Relaxed structures: Fm-3m Cu(100) on I4/mmm Y2BiO2(103)

11 cells of Cu(100) on 2 of Y2BiO2(103), with [012] along [010]; the film is strained by +1.8% and −4.3% in the plane and +1.7% along its normal. The learned potential PET-MAD placed the film on the substrate, for up to three pairs of terminations. DFT then relaxed up to 6 Å on each side of the interface, with the rest of the substrate held and the rest of the film rigid, and the same atoms of each slab alone.

The interface (Bi8Cu77O16Y16), relaxed in r2SCAN+rVV10:
117
Lattice="-7.7103 0 0 -1.9276 -8.8509 0 0 0 35.84" pbc="T T F"
O -5.783 -5.176 6.508
O -1.928 -5.176 6.508
Y -7.713 -4.354 7.199
Y -3.858 -4.354 7.199
Bi -5.798 -1.411 7.317
Bi -1.943 -1.411 7.317
Y -5.785 -7.217 7.378
Y -1.93 -7.217 7.378
O -7.712 -6.386 8.017
O -3.857 -6.386 8.017
O -5.784 -7.567 9.518
O -1.929 -7.567 9.518
Bi -5.782 -3.82 10.204
Bi -1.927 -3.82 10.204
Y -7.713 -0.839 10.215
Y -3.858 -0.839 10.215
Y -7.713 -6.745 10.253
Y -3.858 -6.745 10.253
O -7.712 -8.843 10.939
O -3.857 -8.843 10.939
O -7.714 -1.234 12.41
O -3.848 -1.237 12.414
Bi -5.751 -6.251 13.025
Bi -1.95 -6.252 13.022
Y -7.72 -3.344 13.1
Y -3.838 -3.349 13.131
Y -5.782 -0.416 13.106
Y -1.926 -0.396 13.107
O -5.774 -2.521 13.836
O -1.929 -2.475 13.898
O -7.713 -3.869 15.237
O -3.842 -3.865 15.315
Y -7.686 -6.001 15.835
Y -3.874 -5.966 15.999
Y -5.796 -3.075 15.996
Y -1.897 -3.121 16.044
Bi -5.968 -8.823 16.233
Bi -7.5 -0.177 16.21
O -1.878 -5.299 16.588
O -5.835 -5.183 16.657
Cu -8.044 -7.898 18.487
Cu -5.707 -7.183 18.534
Cu -1.271 -5.427 18.542
Cu -6.581 -4.674 18.534
Cu -7.546 -2.182 18.534
Cu -5.206 -1.479 18.549
Cu -2.674 -8.566 18.626
Cu -2.901 -0.755 18.58
Cu -4.289 -3.828 18.746
Cu -3.518 -6.237 18.844
Cu -2.055 -3.032 18.854
Cu -7.339 -6.3 20.29
Cu -6.468 -8.679 20.384
Cu -4.194 -7.905 20.447
Cu -1.865 -7.08 20.428
Cu -5.102 -5.457 20.447
Cu -8.143 -3.914 20.373
Cu -5.951 -3.011 20.355
Cu -6.796 -0.611 20.385
Cu -2.758 -4.667 20.511
Cu -3.67 -2.191 20.477
Cu -1.351 -1.396 20.456
Cu -2.583 -8.676 22.239
Cu -8.021 -7.871 22.227
Cu -5.77 -7.065 22.218
Cu -3.478 -6.276 22.246
Cu -8.882 -5.474 22.229
Cu -6.63 -4.658 22.22
Cu -4.367 -3.837 22.227
Cu -2.053 -3.045 22.228
Cu -7.498 -2.25 22.207
Cu -5.243 -1.421 22.226
Cu -2.958 -0.62 22.247
Cu -6.452 -8.677 24.042
Cu -4.174 -7.873 24.042
Cu -1.896 -7.068 24.042
Cu -7.328 -6.263 24.042
Cu -5.05 -5.459 24.042
Cu -2.772 -4.654 24.042
Cu -8.204 -3.85 24.042
Cu -5.926 -3.045 24.042
Cu -3.648 -2.24 24.042
Cu -1.37 -1.436 24.042
Cu -6.803 -0.631 24.042
Cu -2.597 -8.677 25.826
Cu -8.029 -7.872 25.826
Cu -5.751 -7.068 25.826
Cu -3.473 -6.263 25.826
Cu -1.195 -5.458 25.826
Cu -6.627 -4.654 25.826
Cu -4.349 -3.849 25.826
Cu -2.071 -3.045 25.826
Cu -7.503 -2.24 25.826
Cu -5.225 -1.435 25.826
Cu -2.947 -0.631 25.826
Cu -6.453 -8.678 27.629
Cu -4.175 -7.874 27.629
Cu -1.897 -7.069 27.629
Cu -7.329 -6.264 27.629
Cu -5.051 -5.46 27.629
Cu -2.773 -4.655 27.629
Cu -8.206 -3.85 27.629
Cu -5.927 -3.046 27.629
Cu -3.649 -2.241 27.629
Cu -1.371 -1.437 27.629
Cu -6.804 -0.632 27.629
Cu -2.598 -8.678 29.378
Cu -8.03 -7.873 29.378
Cu -5.752 -7.069 29.378
Cu -3.474 -6.264 29.378
Cu -1.196 -5.459 29.378
Cu -6.628 -4.655 29.378
Cu -4.35 -3.85 29.378
Cu -2.072 -3.045 29.378
Cu -7.504 -2.241 29.378
Cu -5.226 -1.436 29.378
Cu -2.948 -0.631 29.378

The strained slab of Fm-3m Cu(100) alone (Cu77), relaxed in r2SCAN+rVV10:
77
Lattice="-7.7103 0 0 -1.9276 -8.8509 0 0 0 24" pbc="T T F"
Cu -2.585 -8.68 6.619
Cu -8.017 -7.875 6.619
Cu -5.739 -7.07 6.619
Cu -3.461 -6.266 6.619
Cu -8.894 -5.461 6.619
Cu -6.616 -4.656 6.619
Cu -4.338 -3.852 6.619
Cu -2.059 -3.047 6.619
Cu -7.492 -2.242 6.619
Cu -5.214 -1.438 6.619
Cu -2.936 -0.633 6.619
Cu -6.44 -8.68 8.375
Cu -4.162 -7.875 8.375
Cu -1.884 -7.07 8.375
Cu -7.317 -6.266 8.375
Cu -5.038 -5.461 8.375
Cu -2.76 -4.656 8.375
Cu -8.193 -3.852 8.375
Cu -5.915 -3.047 8.375
Cu -3.637 -2.243 8.375
Cu -1.359 -1.438 8.375
Cu -6.791 -0.633 8.375
Cu -2.585 -8.679 10.186
Cu -8.018 -7.875 10.186
Cu -5.739 -7.07 10.186
Cu -3.461 -6.265 10.186
Cu -8.894 -5.461 10.186
Cu -6.616 -4.656 10.186
Cu -4.338 -3.852 10.186
Cu -2.06 -3.047 10.186
Cu -7.492 -2.242 10.186
Cu -5.214 -1.438 10.186
Cu -2.936 -0.633 10.186
Cu -6.44 -8.679 11.998
Cu -4.162 -7.875 11.998
Cu -1.884 -7.07 11.998
Cu -7.316 -6.265 11.998
Cu -5.038 -5.461 11.998
Cu -2.76 -4.656 11.998
Cu -8.192 -3.852 11.998
Cu -5.914 -3.047 11.998
Cu -3.636 -2.242 11.998
Cu -1.358 -1.438 11.998
Cu -6.791 -0.633 11.998
Cu -2.585 -8.679 13.782
Cu -8.017 -7.874 13.782
Cu -5.739 -7.07 13.782
Cu -3.461 -6.265 13.782
Cu -8.893 -5.46 13.782
Cu -6.615 -4.656 13.782
Cu -4.337 -3.851 13.782
Cu -2.059 -3.047 13.782
Cu -7.491 -2.242 13.782
Cu -5.213 -1.437 13.782
Cu -2.935 -0.633 13.782
Cu -6.441 -8.68 15.585
Cu -4.163 -7.876 15.585
Cu -1.885 -7.071 15.585
Cu -7.317 -6.266 15.585
Cu -5.039 -5.462 15.585
Cu -2.761 -4.657 15.585
Cu -8.194 -3.852 15.585
Cu -5.915 -3.048 15.585
Cu -3.637 -2.243 15.585
Cu -1.359 -1.438 15.585
Cu -6.792 -0.634 15.585
Cu -2.586 -8.68 17.334
Cu -8.018 -7.875 17.334
Cu -5.74 -7.071 17.334
Cu -3.462 -6.266 17.334
Cu -8.894 -5.461 17.334
Cu -6.616 -4.657 17.334
Cu -4.338 -3.852 17.334
Cu -2.06 -3.047 17.334
Cu -7.492 -2.243 17.334
Cu -5.215 -1.438 17.334
Cu -2.936 -0.633 17.334
